Relaxed structures: Fm-3m Ag(111) on Pca21 ZrO2(210)

8 cells of Ag(111) on 1 of ZrO2(210), with [1-21] along [001]; the film is strained by +1.7% and −1.1% in the plane and +0.0% along its normal. The learned potential PET-MAD placed the film on the substrate, for up to three pairs of terminations. DFT then relaxed up to 6 Å on each side of the interface, with the rest of the substrate held and the rest of the film rigid, and the same atoms of each slab alone.

The slab of Pca21 ZrO2(210) alone (64 O and 32 Zr atoms), relaxed in r2SCAN+rVV10:
96
Lattice="5.0854 0 0 0 11.4182 0 0 0 32" pbc="T T F"
O 1.183 0.812 6.886
O 0.908 6.383 6.903
Zr 0.156 10.696 7.557
Zr 2.077 5.038 7.72
O 1.365 9.082 7.694
O 0.933 3.413 7.873
O 3.963 8.962 7.871
O 3.45 3.358 7.967
O 3.495 0.03 8.278
Zr 2.285 1.734 8.321
Zr 0.126 7.461 8.426
O 3.485 6.183 8.614
Zr 2.652 9.583 9.299
O 0.988 5.552 9.43
O 0.963 10.987 9.375
Zr 4.877 3.674 9.571
O 1.147 2.076 10.01
O 1.335 8.084 10.124
O 3.71 1.989 10.225
O 3.888 8.02 10.322
O 3.226 4.455 10.634
Zr 2.62 6.39 10.662
O 3.323 10.703 10.935
Zr 5.037 0.492 10.967
Zr 2.471 2.771 11.736
O 0.657 3.892 11.661
Zr 0.025 8.291 12.003
O 0.736 10.186 12.007
O 1.272 6.563 12.316
O 1.272 1.2 12.495
O 3.814 6.478 12.479
O 3.814 1.115 12.659
O 3.252 8.909 12.942
Zr 2.551 10.823 12.968
O 3.252 3.834 13.272
Zr 0.008 4.964 13.256
O 0.709 8.336 14.041
Zr 2.551 7.206 14.057
Zr 0.008 1.347 14.345
O 0.709 3.261 14.371
O 1.272 11.055 14.654
O 1.272 5.692 14.834
O 3.814 10.97 14.818
O 3.814 5.607 14.997
O 3.252 1.983 15.28
Zr 2.551 3.897 15.306
O 3.252 8.326 15.61
Zr 0.008 9.456 15.594
Zr 2.551 0.28 16.395
O 0.709 1.41 16.379
Zr 0.008 5.839 16.683
O 0.709 7.753 16.709
O 1.272 4.129 16.992
O 3.814 4.044 17.156
O 1.272 10.184 17.172
O 3.814 10.099 17.335
O 3.252 6.475 17.618
Zr 2.551 8.389 17.644
O 3.252 1.4 17.948
Zr 0.008 2.53 17.932
Zr 2.551 4.772 18.733
O 0.709 5.902 18.718
O 0.709 0.827 19.047
Zr 0.008 10.331 19.021
O 1.272 8.621 19.33
O 1.272 3.258 19.51
O 3.814 8.536 19.494
O 3.816 3.158 19.708
Zr 2.569 1.44 19.997
O 3.285 10.966 19.989
O 3.196 5.834 20.326
Zr 5.011 6.962 20.259
Zr 2.493 9.24 21.032
O 0.787 10.452 21.053
Zr 0.081 3.339 21.339
O 0.675 5.28 21.363
O 1.354 1.712 21.677
O 1.166 7.744 21.766
O 3.889 1.64 21.88
O 3.689 7.646 21.976
Zr 2.334 6.053 22.428
O 3.542 4.179 22.567
O 3.517 10.151 22.631
Zr 0.115 0.147 22.7
O 0.959 3.564 23.378
Zr 2.675 2.275 23.573
Zr 4.823 8.01 23.668
O 0.967 9.703 23.706
O 0.912 6.383 24.019
O 1.428 0.771 24.128
O 3.475 6.316 24.121
O 3.919 0.642 24.306
Zr 4.63 4.702 24.28
Zr 2.705 10.457 24.452
O 3.469 3.341 25.081
O 3.744 8.921 25.105

The strained slab of Fm-3m Ag(111) alone (40 Ag atoms), relaxed in r2SCAN+rVV10:
40
Lattice="5.0854 0 0 0 11.4182 0 0 0 22.4" pbc="T T F"
Ag 4.048 1.219 6.508
Ag 1.505 2.646 6.508
Ag 4.048 4.074 6.508
Ag 1.505 5.501 6.508
Ag 4.048 6.928 6.508
Ag 1.505 8.356 6.508
Ag 4.048 9.783 6.508
Ag 1.505 11.21 6.508
Ag 0.634 1.218 8.863
Ag 3.176 2.645 8.863
Ag 0.634 4.072 8.863
Ag 3.176 5.5 8.863
Ag 0.634 6.927 8.863
Ag 3.176 8.354 8.863
Ag 0.634 9.781 8.863
Ag 3.176 11.209 8.863
Ag 2.299 1.218 11.198
Ag 4.841 2.646 11.198
Ag 2.299 4.073 11.198
Ag 4.841 5.5 11.198
Ag 2.299 6.928 11.198
Ag 4.841 8.355 11.198
Ag 2.299 9.782 11.198
Ag 4.841 11.209 11.198
Ag 3.966 1.218 13.536
Ag 1.423 2.645 13.536
Ag 3.966 4.072 13.536
Ag 1.423 5.5 13.536
Ag 3.966 6.927 13.536
Ag 1.423 8.354 13.536
Ag 3.966 9.781 13.536
Ag 1.423 11.209 13.536
Ag 0.548 1.219 15.892
Ag 3.091 2.646 15.892
Ag 0.548 4.073 15.892
Ag 3.091 5.5 15.892
Ag 0.548 6.928 15.892
Ag 3.091 8.355 15.892
Ag 0.548 9.782 15.892
Ag 3.091 11.21 15.892
